Relaxed surfaces of InAsGaSb (P3m1)

Miller indices refer to the conventional cell with roughly a = 4.3 Å, c = 7.0 Å. A slab's termination, or an adsorbate's site, needn't be the most stable one. Unless it was free, the lattice is the bulk crystal's, which may come from another functional.

A (11-20) slab (7 As, 7 Ga, 7 In and 7 Sb atoms), relaxed in r2SCAN+rVV10:
28
Lattice="7.1522 0 0 0 7.4264 0 0 0 27.2029" pbc="T T F"
Sb 5.941 2.235 6.599
As 2.682 4.96 7.396
In 0.123 4.469 7.509
Ga 3.713 2.809 7.911
In 7.103 1.339 9.033
Sb 5.957 6.24 9.168
As 2.594 1.226 9.479
Ga 3.294 6.166 9.469
Sb 5.988 2.487 11.341
In 7.098 5.025 11.397
Ga 3.321 2.517 11.544
As 2.592 4.975 11.557
As 2.599 1.264 13.601
In 7.101 1.321 13.601
Ga 3.318 6.224 13.601
Sb 5.967 6.232 13.601
As 2.592 4.975 15.646
Ga 3.321 2.517 15.658
In 7.098 5.025 15.806
Sb 5.988 2.487 15.862
As 2.594 1.226 17.724
Ga 3.294 6.166 17.734
Sb 5.957 6.24 18.035
In 7.103 1.339 18.17
Ga 3.713 2.809 19.292
In 0.123 4.469 19.694
As 2.682 4.96 19.807
Sb 5.941 2.235 20.604

A (10-10) slab (4 As, 4 Ga, 4 In and 4 Sb atoms), relaxed in r2SCAN+rVV10 with the first 8 atoms held:
16
Lattice="4.2876 0 0 0 7.1522 0 0 0 26.7173" pbc="T T F"
In 0 0.013 10.883
As 0 2.646 10.883
Ga 2.144 3.352 12.121
Sb 2.144 5.998 12.121
In 2.144 0.013 14.596
As 2.144 2.646 14.596
Ga 0 3.352 15.834
Sb 0 5.998 15.834
As 2.144 2.905 7.215
In 2.144 0.409 7.629
Sb 0 6.01 8.266
Ga 0 3.322 8.482
As 0 2.548 18.187
In 0 6.925 18.48
Ga 2.144 3.772 18.827
Sb 2.144 6.041 20.077

A (11-21) slab (7 As, 7 Ga, 7 In and 7 Sb atoms), relaxed in r2SCAN+rVV10 with the first 10 atoms held:
28
Lattice="7.4264 0 0 3.7132 7.4665 0 0 0 28.3798" pbc="T T F"
As 2.475 1.304 12.033
Ga 4.951 1.98 12.236
Sb 4.951 4.514 12.996
In 9.902 5.632 13.331
As 6.189 0.688 14.087
Ga 1.238 1.364 14.289
Sb 8.664 3.899 15.049
In 6.189 5.016 15.384
As 2.475 0.073 16.14
Ga 4.951 0.749 16.343
In 3.575 0.173 7.978
As 2.559 2.597 8.148
Sb 5.01 5.917 8.413
In 9.848 6.927 8.935
Ga 4.7 3.356 8.963
As 6.328 1.907 10.117
Ga 1.339 2.678 10.315
Sb 8.671 5.267 10.864
In 6.05 6.257 11.105
Sb 5.037 3.257 17.161
In 2.429 4.243 17.562
As 9.885 6.887 18.084
Ga 1.221 0.105 18.38
Sb 1.401 2.539 19.548
Ga 8.03 7.453 19.681
In 6.003 3.642 19.761
As 6.004 6.24 20.155
Sb 3.89 2.166 21.118
